Relaxed structures from a DFT study of a 4-layer stack of BN in Ab Bc Ab Bc stacking; sites lettered from the bottom, anions in capitals

They can include metastable forms, forms that only their symmetry keeps from distorting, and reference structures, such as a clean host or a free molecule. Many lattices were held, and may come from another functional.

A free-standing sheet (4 B and 4 N atoms), relaxed in optB86b-vdW:
8
Lattice="2.1739 -1.2551 0 2.1739 1.2551 0 0 0 24" pbc="T T F"
N 0 0 7.118
B 1.449 0 7.12
N 1.449 0 10.377
B 2.899 0 10.377
N 0 0 13.624
B 1.449 0 13.624
N 1.449 0 16.88
B 2.899 0 16.88
